Relaxed point defects in NOFSr2Ca (Imm2)

Each is one defect in a periodic cell, named by the atoms that it adds and removes. Nearby atoms may have rearranged, and its site needn't be the most stable one. Unless it was free, the lattice is the bulk crystal's, which may come from another functional.

Sr in place of one F atom (Ca9F8N9O9Sr19, charge -1), relaxed in r2SCAN:
54
Lattice="-10.7818 0 0 0 0 -10.8888 -5.3909 -7.7867 -5.4444" pbc="T T T"
N -12.573 -7.776 -16.3
N -5.408 -7.735 -16.295
Ca -10.774 -7.763 -14.672
Ca -14.378 -7.704 -14.682
Ca -7.199 -7.732 -14.664
F -10.651 -5.467 -14.525
O -12.552 -7.74 -12.909
O -8.991 -7.721 -12.923
O -5.364 -7.695 -12.937
Sr -12.554 -5.102 -12.712
Sr -8.977 -5.095 -12.669
Sr -5.377 -5.113 -12.674
Sr -14.349 -7.698 -11.134
Sr -10.761 -7.718 -11.125
Sr -7.195 -7.684 -11.146
Sr -10.793 -2.54 -11.07
Sr -7.141 -2.536 -11.089
Sr -3.63 -2.544 -11.106
N -7.21 -5.117 -10.904
N -3.561 -5.129 -10.917
N -10.776 -5.119 -10.834
Ca -12.617 -5.14 -9.26
Ca -8.915 -5.135 -9.266
F -12.491 -7.757 -9.221
F -9 -7.739 -9.18
Ca -5.379 -5.194 -9.242
F -1.812 -2.561 -9.2
F -8.96 -2.527 -9.191
F -5.402 -2.449 -9.149
O -7.177 -5.115 -7.508
O -3.704 -5.065 -7.535
Sr -10.785 -2.354 -7.469
Sr -3.606 -2.515 -7.264
Sr -7.202 -7.756 -7.224
Sr -14.359 -7.748 -7.233
Sr -10.789 -7.684 -7.209
O -10.825 -5.092 -7.234
Sr -7.186 -2.532 -7.227
Sr -12.942 -5.381 -5.791
Sr -8.681 -5.321 -5.702
Sr -5.405 -5.134 -5.694
N -1.783 -2.478 -5.578
N -8.975 -7.758 -5.436
N -9.024 -2.567 -5.434
N -5.379 -2.559 -5.434
Ca -10.889 -3.908 -5.24
Ca -3.573 -2.552 -3.799
Ca -7.14 -2.507 -3.786
F -3.684 -5.186 -3.73
F -7.158 -5.141 -3.709
Sr -10.696 -2.024 -3.487
O -5.392 -2.523 -2.054
O -8.888 -2.536 -1.91
O -1.877 -2.499 -1.918

Sr in place of one F atom (Ca9F8N9O9Sr19, charge -3, atomic moments summing to 0.9 μB), loosely relaxed in r2SCAN:
54
Lattice="-10.7818 0 0 0 0 -10.8888 -5.3909 -7.7867 -5.4444" pbc="T T T"
Ca -14.395 -7.773 -14.717
Ca -10.778 -7.781 -14.711
Ca -7.155 -7.771 -14.728
O -12.545 -7.768 -12.987
O -9.031 -7.773 -12.976
Sr -12.59 -5.195 -12.71
Sr -8.98 -5.192 -12.708
Sr -5.385 -5.224 -12.681
Sr -14.3 -7.774 -11.228
Sr -10.791 -7.769 -11.152
Sr -7.269 -7.758 -11.243
Sr -10.786 -2.571 -11.212
Sr -7.183 -2.576 -11.149
Sr -3.599 -2.58 -11.148
N -7.239 -5.076 -10.988
N -3.532 -5.076 -10.974
N -10.784 -5.194 -10.935
N -10.776 -0.001 -10.859
Ca -12.615 -5.213 -9.281
Ca -8.955 -5.208 -9.288
Ca -5.396 -5.085 -9.296
F -8.984 -2.547 -9.213
F -5.386 -2.533 -9.19
F -1.784 -2.549 -9.21
O -0.005 -0.007 -7.591
O -10.773 -5.181 -7.495
O -7.304 -5.031 -7.468
O -14.248 -5.014 -7.441
Sr -7.192 -2.569 -7.251
Sr -3.572 -2.574 -7.252
Sr -10.776 -7.769 -7.24
Sr -10.769 -2.558 -7.229
Sr -5.397 -5.231 -5.819
Sr -12.584 -5.184 -5.716
Sr -8.971 -5.19 -5.72
N -5.381 -2.596 -5.481
N -8.998 -7.754 -5.44
N -12.559 -7.746 -5.447
N -12.563 -2.602 -5.436
N -8.974 -2.627 -5.448
F -10.773 -5.292 -3.765
F -14.382 -5.218 -3.795
F -7.174 -5.221 -3.789
Ca -10.771 -2.951 -3.815
Ca -7.175 -2.577 -3.816
Ca -3.584 -2.566 -3.807
Sr -10.781 -0.354 -3.796
F -7.014 -0.02 -3.758
F -3.763 -0.012 -3.765
O -8.907 -2.69 -2.041
O -1.892 -2.697 -2.037
O -5.392 -2.564 -2.04
Sr -8.925 -0.032 -1.768
Sr -1.855 -0.025 -1.773

Sr in place of one F atom (Ca9F8N9O9Sr19, charge +2, atomic moments summing to 0.3 μB), relaxed in r2SCAN:
54
Lattice="-10.7818 0 0 0 0 -10.8888 -5.3909 -7.7867 -5.4444" pbc="T T T"
Ca -14.354 -7.727 -14.678
Ca -10.777 -7.736 -14.681
Ca -7.203 -7.727 -14.678
F -10.78 -5.358 -14.533
O -5.387 -7.707 -12.952
O -12.58 -7.749 -12.926
O -8.978 -7.749 -12.927
Sr -12.568 -5.11 -12.68
Sr -8.99 -5.108 -12.679
Sr -5.388 -5.118 -12.688
Sr -14.324 -7.684 -11.175
Sr -7.231 -7.683 -11.176
Sr -10.777 -7.714 -11.121
Sr -7.148 -2.552 -11.101
Sr -3.628 -2.551 -11.102
Sr -10.779 -2.576 -11.037
N -7.199 -5.138 -10.904
N -3.579 -5.14 -10.905
N -10.78 -5.134 -10.823
Ca -12.641 -5.159 -9.273
Ca -8.923 -5.158 -9.271
F -12.571 -7.745 -9.179
F -8.988 -7.737 -9.179
Ca -5.389 -5.112 -9.245
F -8.95 -2.512 -9.181
F -5.387 -2.512 -9.155
F -1.826 -2.515 -9.181
O -7.132 -5.143 -7.524
O -3.643 -5.142 -7.524
Sr -10.778 -2.322 -7.51
Sr -14.326 -7.776 -7.204
Sr -7.234 -7.777 -7.202
Sr -10.776 -7.69 -7.225
O -10.779 -5.054 -7.196
Sr -7.172 -2.531 -7.239
Sr -3.6 -2.533 -7.237
Sr -12.928 -5.336 -5.732
Sr -8.632 -5.328 -5.731
Sr -5.39 -5.14 -5.704
N -12.596 -7.741 -5.454
N -8.964 -7.739 -5.451
N -5.388 -7.747 -5.47
N -5.388 -2.572 -5.442
N -9.016 -2.544 -5.432
N -1.762 -2.534 -5.429
Ca -10.784 -3.861 -5.284
Ca -7.143 -2.531 -3.784
Ca -3.636 -2.532 -3.783
F -7.155 -5.178 -3.724
F -3.62 -5.176 -3.726
Sr -10.781 -1.953 -3.45
O -5.388 -2.512 -2.047
O -8.942 -2.528 -1.946
O -1.833 -2.531 -1.946

Sr in place of one F atom (Ca9F8N9O9Sr19, charge -2, atomic moments summing to 1.2 μB), relaxed in r2SCAN:
54
Lattice="-10.7818 0 0 0 0 -10.8888 -5.3909 -7.7867 -5.4444" pbc="T T T"
N -16.167 -7.781 -16.313
Ca -14.395 -7.76 -14.712
Ca -7.158 -7.76 -14.721
O -12.553 -7.756 -12.978
O -9.02 -7.769 -12.974
O -5.392 -7.766 -13.041
Sr -12.588 -5.189 -12.704
Sr -8.974 -5.19 -12.707
Sr -5.389 -5.208 -12.697
Sr -14.296 -7.754 -11.217
Sr -10.786 -7.767 -11.159
Sr -7.268 -7.747 -11.234
Sr -10.777 -2.57 -11.168
Sr -3.588 -2.573 -11.151
Sr -7.182 -2.572 -11.148
N -7.246 -5.08 -10.993
N -3.537 -5.075 -10.98
N -10.783 -5.179 -10.932
Ca -12.604 -5.202 -9.282
Ca -8.954 -5.2 -9.287
Ca -5.391 -5.157 -9.291
Ca -5.387 -0.008 -9.263
F -8.979 -2.557 -9.207
F -1.788 -2.559 -9.209
F -5.386 -2.524 -9.2
O -10.78 -5.164 -7.486
O -7.281 -5.039 -7.465
O -3.497 -5.03 -7.459
Sr -10.78 -7.758 -7.254
Sr -7.195 -2.562 -7.258
Sr -3.577 -2.567 -7.258
Sr -14.313 -7.779 -7.199
Sr -7.259 -7.763 -7.207
Sr -10.776 -2.532 -7.234
Sr -5.39 -5.217 -5.79
Sr -12.604 -5.206 -5.743
Sr -8.958 -5.204 -5.738
N -12.565 -7.75 -5.458
N -8.993 -7.749 -5.455
N -5.386 -2.59 -5.481
N -12.523 -2.595 -5.408
N -9.027 -2.598 -5.411
F -10.778 -5.374 -3.789
F -7.183 -5.188 -3.788
F -3.59 -5.183 -3.785
Ca -10.771 -3.135 -3.829
Ca -7.19 -2.558 -3.813
Ca -3.583 -2.55 -3.816
F -7.021 -0.01 -3.768
F -3.762 -0.011 -3.771
Sr -10.777 -0.576 -3.744
O -12.563 -2.614 -2.07
O -8.989 -2.636 -2.062
O -5.385 -2.556 -2.046

Sr in place of one F atom (Ca9F8N9O9Sr19, charge -4, atomic moments summing to 0.4 μB), loosely relaxed in r2SCAN:
54
Lattice="-10.7818 0 0 0 0 -10.8888 -5.3909 -7.7867 -5.4444" pbc="T T T"
Ca -14.388 -7.777 -14.709
Ca -10.779 -7.775 -14.703
Ca -7.157 -7.776 -14.712
O -12.544 -7.768 -12.974
O -9.036 -7.77 -12.97
Sr -12.584 -5.196 -12.709
Sr -8.978 -5.198 -12.714
Sr -5.396 -5.233 -12.684
Sr -14.304 -7.783 -11.212
Sr -10.784 -7.784 -11.151
Sr -10.773 -2.572 -11.233
Sr -3.595 -2.593 -11.151
Sr -7.169 -2.592 -11.142
N -7.232 -5.09 -10.979
N -3.546 -5.09 -10.959
N -10.784 -5.21 -10.932
N -10.775 -0.007 -10.837
Ca -12.607 -5.21 -9.278
Ca -8.936 -5.209 -9.279
Ca -5.391 -5.062 -9.29
F -1.781 -2.567 -9.229
F -8.974 -2.541 -9.225
F -5.375 -2.529 -9.192
O -0.001 -0.002 -7.58
O -10.786 -5.201 -7.496
O -7.307 -5.037 -7.45
O -3.48 -5.016 -7.441
Sr -7.197 -2.572 -7.261
Sr -10.775 -7.772 -7.234
Sr -10.773 -2.562 -7.24
Sr -3.567 -2.573 -7.247
Sr -5.4 -5.24 -5.819
Sr -1.863 -0.003 -5.787
Sr -12.592 -5.188 -5.717
Sr -8.985 -5.187 -5.711
N -8.969 -2.652 -5.492
N -12.578 -2.647 -5.476
N -5.392 -2.603 -5.485
N -12.551 -7.766 -5.443
N -8.996 -7.775 -5.437
F -10.78 -5.259 -3.761
F -7.186 -5.231 -3.794
F -3.605 -5.205 -3.787
Ca -10.772 -2.837 -3.816
Ca -7.207 -2.57 -3.815
Ca -3.59 -2.572 -3.82
Sr -10.785 -0.174 -3.819
F -7.002 -0.003 -3.756
F -3.767 -0.037 -3.765
O -8.868 -2.714 -2.01
O -1.907 -2.707 -2.042
O -5.382 -2.558 -2.043
Sr -8.941 -0.03 -1.78
Sr -1.848 -0.027 -1.788

Sr in place of one O atom (Ca9F9N9O8Sr19, charge +2), loosely relaxed in r2SCAN:
54
Lattice="-10.7818 0 0 0 0 -10.8888 -5.3909 -7.7867 -5.4444" pbc="T T T"
Ca -10.783 -7.77 -14.696
Sr -5.43 -6.527 -14.549
Sr -12.565 -5.212 -12.678
Sr -8.985 -5.217 -12.681
Sr -5.373 -4.889 -12.335
Sr -7.194 -2.611 -11.167
Sr -3.591 -2.61 -11.167
Sr -10.783 -2.662 -11.13
N -10.774 -5.222 -10.894
N -10.773 -0.056 -10.886
N -7.152 -0.05 -10.916
N -3.618 -0.047 -10.914
N -14.356 -5.217 -10.838
N -7.194 -5.217 -10.845
Ca -8.578 -0.38 -9.261
Ca -2.219 -0.421 -9.251
F -5.389 -7.78 -9.158
Ca -12.564 -5.197 -9.235
Ca -8.992 -5.199 -9.233
Ca -5.389 -5.224 -9.217
F -8.893 -2.69 -9.232
F -1.888 -2.709 -9.227
F -5.385 -2.609 -9.195
O -14.342 -5.207 -7.502
O -10.779 -5.219 -7.452
O -7.215 -5.207 -7.504
O -7.14 -0.036 -7.505
O -3.637 -0.043 -7.502
Sr -10.782 -7.779 -7.291
Sr -10.783 -2.698 -7.215
Sr -7.205 -2.593 -7.23
Sr -3.581 -2.596 -7.221
Sr -5.388 -5.004 -6.014
Sr -12.572 -5.217 -5.668
Sr -8.988 -5.214 -5.668
Sr -5.387 -0.018 -5.666
Sr -8.936 -0.016 -5.593
Sr -1.845 -0.021 -5.588
N -12.579 -2.606 -5.452
N -8.993 -2.6 -5.456
N -5.394 -2.618 -5.466
F -7.26 -5.042 -3.757
Ca -10.782 -2.617 -3.794
Ca -7.194 -2.601 -3.807
Ca -3.594 -2.605 -3.805
F -10.784 -5.251 -3.747
F -3.546 -5.081 -3.747
F -7.179 -0.03 -3.727
F -3.595 -0.029 -3.723
O -8.988 -2.599 -2.01
O -1.802 -2.602 -2.011
O -5.39 -2.529 -2.03
Sr -8.976 -0.021 -1.815
Sr -1.801 -0.021 -1.809

Sr in place of one O atom (Ca9F9N9O8Sr19, charge +4), loosely relaxed in r2SCAN:
54
Lattice="-10.7818 0 0 0 0 -10.8888 -5.3909 -7.7867 -5.4444" pbc="T T T"
N -5.395 -7.768 -15.357
Sr -5.386 -4.849 -12.854
Sr -12.534 -5.157 -12.745
Sr -9.019 -5.162 -12.744
Sr -10.777 -7.769 -11.177
Sr -7.187 -2.591 -11.18
Sr -3.6 -2.595 -11.184
N -14.444 -5.306 -11.092
N -7.109 -5.31 -11.093
Sr -10.78 -2.558 -11.086
Sr -14.069 -7.779 -10.866
N -10.778 -5.129 -10.879
Sr -7.495 -7.779 -10.84
Ca -5.389 -5.263 -9.352
Ca -12.581 -5.178 -9.291
Ca -8.984 -5.179 -9.288
F -5.39 -2.565 -9.27
Ca -8.522 -0.005 -9.334
Ca -5.399 0 -9.321
Ca -2.271 -0.013 -9.349
F -8.868 -2.682 -9.246
F -1.914 -2.674 -9.247
F -12.544 -7.786 -9.094
Sr -0.043 0.001 -7.571
O -14.396 -5.271 -7.514
O -10.779 -5.266 -7.515
O -7.157 -5.273 -7.51
O -7.157 -0.002 -7.485
O -3.597 -0.001 -7.479
Sr -10.779 -2.947 -7.394
Sr -7.147 -2.64 -7.299
Sr -3.628 -2.64 -7.294
Sr -12.574 -5.178 -5.736
Sr -8.984 -5.175 -5.737
N -12.547 -7.781 -5.559
Sr -5.386 -5.204 -5.635
N -9.055 -2.467 -5.644
N -1.722 -2.463 -5.641
N -5.391 -2.628 -5.436
Ca -10.777 -2.524 -3.907
F -10.78 -5.236 -3.829
F -14.251 -5.103 -3.803
F -7.309 -5.104 -3.807
Ca -7.195 -2.617 -3.849
Ca -3.591 -2.621 -3.848
F 0.001 0.001 -3.735
F -3.637 0 -3.638
O -9.01 -2.519 -2.065
O -5.392 -2.526 -2.07
O -1.77 -2.517 -2.068
Sr -5.398 -0.003 -1.877
Sr -8.956 -0.004 -1.818
Sr -1.825 -0.003 -1.817
N -3.637 0 -0.122

Sr in place of one O atom (Ca9F9N9O8Sr19, charge -2, atomic moments summing to 0.8 μB), loosely relaxed in r2SCAN:
54
Lattice="-10.7818 0 0 0 0 -10.8888 -5.3909 -7.7867 -5.4444" pbc="T T T"
Ca -14.105 -7.694 -14.831
Ca -7.462 -7.6 -14.813
Ca -10.784 -7.781 -14.732
Sr -16.159 -7.772 -13.113
O -12.443 -7.756 -13.026
O -9.159 -7.745 -13.022
Sr -12.6 -5.192 -12.72
Sr -8.963 -5.189 -12.707
Sr -5.39 -4.987 -12.653
Sr -10.788 -7.784 -11.191
Sr -7.332 -7.783 -11.059
Sr -7.188 -2.606 -11.14
Sr -3.59 -2.604 -11.132
Sr -10.785 -2.591 -11.023
N -10.782 -5.22 -10.919
N -7.192 -5.159 -10.867
N -3.588 -5.178 -10.873
Ca -5.385 -5.272 -9.278
Ca -12.593 -5.241 -9.286
Ca -8.97 -5.226 -9.283
F -12.68 -2.958 -9.288
F -8.861 -2.909 -9.304
F -5.388 -2.553 -9.214
O -10.791 -5.265 -7.502
O -14.378 -5.207 -7.461
O -7.194 -5.21 -7.462
Sr -7.245 -2.567 -7.294
Sr -3.533 -2.547 -7.308
Sr -10.792 -2.807 -7.245
Sr -12.574 -5.18 -5.722
Sr -8.997 -5.175 -5.729
Sr -5.383 -5.146 -5.667
Sr -8.845 -0.013 -5.615
N -12.531 -7.784 -5.532
N -5.387 -2.558 -5.479
N -5.382 -7.748 -5.435
N -12.587 -2.632 -5.428
N -8.978 -2.646 -5.424
F -7.326 -5.002 -3.865
F -3.457 -4.96 -3.86
F -10.784 -5.219 -3.783
Ca -7.197 -2.596 -3.846
Ca -3.582 -2.584 -3.84
Ca -10.786 -2.529 -3.828
F -7.173 -0.024 -3.729
F -3.608 -0.006 -3.727
F -10.774 -0.007 -3.609
O -5.39 -2.553 -2.056
O -8.983 -2.571 -2.003
O -1.791 -2.572 -1.995
Sr -5.389 -0.015 -1.859
Sr -9.001 -0.006 -1.814
Sr -1.781 -0.005 -1.811
N -3.629 -0.021 -0.081

Sr in place of one O atom (Ca9F9N9O8Sr19, charge -4), loosely relaxed in r2SCAN:
54
Lattice="-10.7818 0 0 0 0 -10.8888 -5.3909 -7.7867 -5.4444" pbc="T T T"
Ca -14.188 -7.711 -14.816
Ca -7.375 -7.61 -14.816
Ca -10.781 -7.777 -14.722
O -12.43 -7.756 -13.023
Sr -5.407 -7.775 -12.962
O -9.148 -7.738 -13.022
Sr -12.608 -5.201 -12.714
Sr -8.962 -5.192 -12.706
Sr -5.384 -4.995 -12.665
Sr -10.783 -7.785 -11.187
Sr -7.193 -2.605 -11.141
Sr -3.591 -2.611 -11.133
Sr -7.318 -7.782 -11.033
Sr -10.796 -2.561 -11.011
N -14.345 -5.176 -10.874
N -10.772 -5.22 -10.926
N -7.199 -5.154 -10.867
Ca -12.585 -5.251 -9.289
Ca -5.387 -5.264 -9.291
Ca -8.973 -5.226 -9.284
F -12.719 -3.005 -9.285
F -8.843 -2.929 -9.306
F -5.385 -2.555 -9.205
F -5.384 -7.774 -9.088
O -10.789 -5.282 -7.511
O -14.361 -5.189 -7.473
O -7.214 -5.191 -7.468
Sr -7.254 -2.549 -7.29
Sr -3.519 -2.539 -7.295
Sr -10.793 -2.802 -7.236
Sr -12.58 -5.185 -5.717
Sr -8.992 -5.179 -5.717
Sr -5.378 -5.173 -5.652
N -5.377 -7.748 -5.628
Sr -8.871 -0.01 -5.6
N -12.536 -7.783 -5.523
N -5.393 -2.56 -5.481
N -8.966 -2.66 -5.406
N -12.605 -2.646 -5.41
F -7.335 -4.956 -3.857
F -10.784 -5.246 -3.784
F -3.442 -4.926 -3.85
Ca -7.186 -2.59 -3.845
Ca -3.587 -2.582 -3.838
Ca -10.775 -2.524 -3.84
F -7.131 -0.023 -3.743
F -3.64 -0.01 -3.727
O -5.399 -2.535 -2.055
O -8.969 -2.575 -2.004
O -1.823 -2.576 -2.002
Sr -8.983 -0.007 -1.849
Sr -5.389 -0.015 -1.842
Sr -1.794 -0.001 -1.841
N -3.621 -0.025 -0.076

Sr in place of one O atom (Ca9F9N9O8Sr19, charge +3, atomic moments summing to 0.3 μB), relaxed in r2SCAN:
54
Lattice="-10.7818 0 0 0 0 -10.8888 -5.3909 -7.7867 -5.4444" pbc="T T T"
Ca -10.795 -7.762 -14.725
F -14.458 -5.428 -14.578
Sr -5.653 -6.723 -14.281
Sr -12.552 -5.207 -12.695
Sr -8.968 -5.196 -12.701
Sr -5.33 -4.756 -12.388
Sr -3.593 -2.606 -11.204
Sr -10.764 -2.671 -11.14
Sr -7.21 -2.569 -11.149
N -14.35 -5.235 -10.879
N -10.755 -5.227 -10.9
N -7.148 -5.238 -10.914
N -0.076 -0.065 -10.729
Ca -2.32 -0.557 -9.358
Ca -8.976 -5.191 -9.256
Ca -8.568 -0.213 -9.293
F -16.166 -7.784 -9.153
Ca -12.557 -5.206 -9.25
Ca -5.37 -5.235 -9.213
F -12.663 -2.78 -9.245
F -8.898 -2.61 -9.221
F -5.358 -2.565 -9.219
O -14.376 -5.23 -7.472
O -10.763 -5.195 -7.46
O -7.162 -5.212 -7.497
O -7.141 -0.023 -7.512
O -3.534 -0.021 -7.534
Sr -10.794 -7.748 -7.32
Sr -7.182 -7.786 -7.244
Sr -10.764 -2.736 -7.225
Sr -7.181 -2.601 -7.247
Sr -3.587 -2.638 -7.214
Sr -5.377 -5.063 -5.857
Sr -12.566 -5.207 -5.677
Sr -8.96 -5.206 -5.672
Sr -5.368 -0.01 -5.703
Sr -8.888 -0.02 -5.56
Sr -1.86 -0.023 -5.554
N -12.576 -2.606 -5.456
N -8.994 -2.587 -5.479
N -5.367 -2.61 -5.459
F -10.772 -5.254 -3.762
F -7.197 -4.975 -3.762
Ca -10.775 -2.609 -3.806
Ca -7.186 -2.572 -3.82
Ca -3.586 -2.53 -3.815
F -7.205 -0.013 -3.726
F -3.567 -0.026 -3.731
O -8.987 -2.568 -2.016
O -1.805 -2.59 -2.021
O -5.386 -2.459 -2.041
Sr -9.005 -0.01 -1.795
N -3.657 -0.045 -0.067
N -7.161 -0.026 -0.044

Sr in place of one O atom (Ca9F9N9O8Sr19, charge +1, atomic moments summing to 0.4 μB), loosely relaxed in r2SCAN:
54
Lattice="-10.7818 0 0 0 0 -10.8888 -5.3909 -7.7867 -5.4444" pbc="T T T"
Ca -10.786 -7.776 -14.693
Sr -5.427 -6.573 -14.537
Sr -12.626 -5.252 -12.707
Sr -8.96 -5.236 -12.688
Sr -5.355 -4.95 -12.351
Sr -7.191 -2.622 -11.164
Sr -3.592 -2.611 -11.167
Sr -14.331 -7.772 -11.1
Sr -10.783 -2.688 -11.144
N -10.786 -5.236 -10.913
N -10.741 -0.14 -10.906
N -7.146 -0.028 -10.9
N -3.609 -0.036 -10.904
N -14.358 -5.17 -10.782
N -7.197 -5.191 -10.817
F -5.385 -7.78 -9.167
Ca -12.563 -5.202 -9.236
Ca -8.994 -5.205 -9.236
Ca -5.391 -5.214 -9.202
F -8.898 -2.721 -9.217
F -1.888 -2.712 -9.218
F -5.388 -2.61 -9.193
Ca -8.586 -0.392 -9.237
Ca -2.218 -0.41 -9.229
O -14.351 -5.205 -7.479
O -7.205 -5.214 -7.475
O -7.065 -0.101 -7.506
O -3.678 -0.071 -7.5
O -10.771 -5.212 -7.449
Sr -10.781 -7.782 -7.275
Sr -10.787 -2.7 -7.219
Sr -7.203 -2.606 -7.228
Sr -3.585 -2.599 -7.22
Sr -5.376 -4.994 -5.952
Sr -12.582 -5.213 -5.666
Sr -8.979 -5.211 -5.66
Sr -5.392 -0.016 -5.67
Sr -1.846 -0.004 -5.611
N -9.002 -2.586 -5.463
N -5.397 -2.598 -5.469
N -1.787 -2.581 -5.46
F -3.618 -4.948 -3.874
F -7.235 -4.984 -3.77
Ca -10.782 -2.602 -3.801
Ca -7.206 -2.586 -3.811
Ca -3.596 -2.585 -3.814
F -10.786 -5.232 -3.737
F -7.186 -0.032 -3.731
F -3.589 -0.011 -3.717
O -12.588 -2.618 -2.024
O -8.976 -2.613 -2.023
O -5.391 -2.547 -2.026
Sr -8.975 -0.021 -1.801
Sr -1.782 -0.02 -1.788

Sr in place of one O atom (Ca9F9N9O8Sr19, charge +5, atomic moments summing to 0.7 μB), relaxed in r2SCAN:
54
Lattice="-10.7818 0 0 0 0 -10.8888 -5.3909 -7.7867 -5.4444" pbc="T T T"
N -5.398 -7.772 -15.366
Ca -10.788 -7.784 -14.767
Sr -5.432 -7.778 -13.043
O -12.568 -7.785 -12.915
O -8.965 -7.785 -12.906
Sr -5.387 -4.828 -12.896
Sr -12.539 -5.153 -12.758
Sr -9.016 -5.156 -12.756
Sr -7.181 -2.599 -11.18
Sr -3.602 -2.599 -11.182
N -7.076 -5.321 -11.104
N -3.696 -5.316 -11.104
Sr -10.779 -2.577 -11.088
N -10.778 -5.153 -10.877
Ca -2.281 -0.023 -9.354
Ca -12.581 -5.187 -9.267
Ca -8.984 -5.186 -9.266
Ca -5.39 -5.247 -9.302
F -5.39 -2.567 -9.257
Ca -8.517 -0.024 -9.336
F -5.39 -7.786 -9.18
F -8.87 -2.701 -9.246
F -1.91 -2.698 -9.245
F -12.554 -7.782 -9.099
F -9.016 -7.781 -9.09
O -14.398 -5.258 -7.516
O -10.78 -5.256 -7.534
O -7.161 -5.259 -7.513
Sr -10.778 -2.945 -7.428
Sr -14.348 -7.783 -7.264
Sr -10.787 -7.783 -7.332
Sr -7.216 -7.783 -7.263
Sr -7.147 -2.634 -7.303
Sr -3.626 -2.631 -7.302
Sr -12.573 -5.186 -5.734
Sr -8.99 -5.185 -5.734
Sr -5.387 -0.002 -5.735
N -12.542 -7.785 -5.558
Sr -5.388 -5.212 -5.634
N -12.479 -2.467 -5.646
N -9.081 -2.468 -5.647
N -5.39 -2.629 -5.438
Sr -8.702 -0.001 -5.417
Sr -2.076 -0.002 -5.391
Ca -10.78 -2.541 -3.861
F -10.78 -5.229 -3.817
F -14.255 -5.067 -3.803
F -7.305 -5.072 -3.805
Ca -7.191 -2.599 -3.829
Ca -3.592 -2.599 -3.826
O -9.009 -2.522 -2.069
O -5.39 -2.518 -2.085
O -1.771 -2.52 -2.071
N -3.644 -0.001 -0.124

Sr in place of one O atom (Ca9F9N9O8Sr19, charge -1, atomic moments summing to 0.4 μB), relaxed in r2SCAN:
54
Lattice="-10.7818 0 0 0 0 -10.8888 -5.3909 -7.7867 -5.4444" pbc="T T T"
Ca -10.762 -7.765 -14.687
Ca -13.96 -7.356 -14.661
Ca -7.528 -7.386 -14.714
O -9.096 -7.656 -12.963
O -12.434 -7.637 -12.941
Sr -12.575 -5.157 -12.651
Sr -8.973 -5.174 -12.669
Sr -5.387 -5.055 -12.637
Sr -10.773 -2.776 -11.305
Sr -10.77 -7.768 -11.132
Sr -7.256 -2.562 -11.054
Sr -3.58 -2.57 -11.096
N -14.382 -5.203 -10.888
N -10.783 -5.21 -10.912
N -7.183 -5.208 -10.895
F -12.53 -2.894 -9.304
F -12.589 -7.78 -9.17
Ca -8.98 -5.275 -9.249
Ca -12.581 -5.223 -9.247
Ca -5.39 -5.208 -9.236
F -9.047 -3.021 -9.169
F -5.395 -2.548 -9.174
Sr -10.705 -1.109 -9.096
O -10.804 -5.281 -7.461
O -7.211 -5.151 -7.487
O -3.58 -5.155 -7.473
Sr -7.21 -7.768 -7.254
Sr -7.26 -2.535 -7.27
Sr -3.512 -2.527 -7.287
Sr -10.778 -2.838 -7.003
Sr -12.594 -5.166 -5.717
Sr -8.967 -5.175 -5.722
Sr -5.398 -5.09 -5.701
Sr -8.926 -0.009 -5.654
Sr -1.824 -0.023 -5.691
N -5.493 -7.563 -5.57
N -12.512 -7.735 -5.454
N -5.385 -2.513 -5.476
N -12.585 -2.626 -5.36
N -8.972 -2.617 -5.35
Ca -10.78 -2.57 -3.767
Ca -7.186 -2.561 -3.787
Ca -3.603 -2.561 -3.809
F -10.78 -5.156 -3.746
F -7.276 -5.004 -3.738
F -3.497 -5.007 -3.744
F -10.77 -0.013 -3.733
F -3.607 -0.006 -3.746
O -8.97 -2.601 -2.034
O -5.407 -2.56 -2.007
O -1.811 -2.575 -2.022
Sr -5.408 -0.015 -1.814
Sr -9.014 -0.012 -1.734
N -3.653 -0.001 -0.022

Sr in place of one O atom (Ca9F9N9O8Sr19, charge -3, atomic moments summing to 0.4 μB), loosely relaxed in r2SCAN:
54
Lattice="-10.7818 0 0 0 0 -10.8888 -5.3909 -7.7867 -5.4444" pbc="T T T"
Ca -14.159 -7.69 -14.824
Ca -7.413 -7.607 -14.818
O -12.424 -7.773 -13.019
O -9.144 -7.758 -13.021
Sr -5.397 -7.715 -13.027
Sr -12.607 -5.216 -12.722
Sr -8.958 -5.204 -12.711
Sr -5.388 -4.962 -12.685
Sr -7.198 -2.608 -11.138
Sr -3.589 -2.607 -11.132
Sr -14.252 -7.784 -11.049
Sr -7.314 -7.779 -11.041
Sr -10.798 -2.589 -11.043
N -10.774 -5.223 -10.921
N -3.581 -5.165 -10.863
N -7.191 -5.147 -10.859
Ca -5.387 -5.251 -9.28
Ca -12.594 -5.247 -9.29
Ca -8.968 -5.229 -9.287
F -12.678 -2.968 -9.287
F -8.881 -2.906 -9.303
Ca -5.391 0 -9.268
F -5.389 -2.562 -9.212
F -5.383 -7.76 -9.056
O -10.787 -5.266 -7.51
O -14.372 -5.206 -7.463
O -7.201 -5.212 -7.459
Sr -10.788 -2.776 -7.26
Sr -7.241 -2.563 -7.289
Sr -3.535 -2.551 -7.296
Sr -12.57 -5.175 -5.725
Sr -9.002 -5.169 -5.73
Sr -5.39 -0.001 -5.749
Sr -5.38 -5.161 -5.642
N -12.522 -7.78 -5.527
N -5.378 -7.77 -5.528
N -5.391 -2.559 -5.469
N -12.607 -2.658 -5.42
N -8.961 -2.672 -5.414
F -7.348 -4.981 -3.878
F -3.436 -4.953 -3.864
Ca -10.779 -2.524 -3.86
F -10.783 -5.252 -3.787
Ca -7.201 -2.599 -3.841
Ca -3.577 -2.589 -3.842
F -7.153 -0.046 -3.731
F -3.619 -0.026 -3.721
O -8.978 -2.573 -2.007
O -1.811 -2.578 -2.003
O -5.398 -2.523 -2.049
Sr -5.39 -0.01 -1.854
Sr -8.991 -0.009 -1.814
Sr -1.789 -0.011 -1.816
N -3.635 -0.012 -0.081
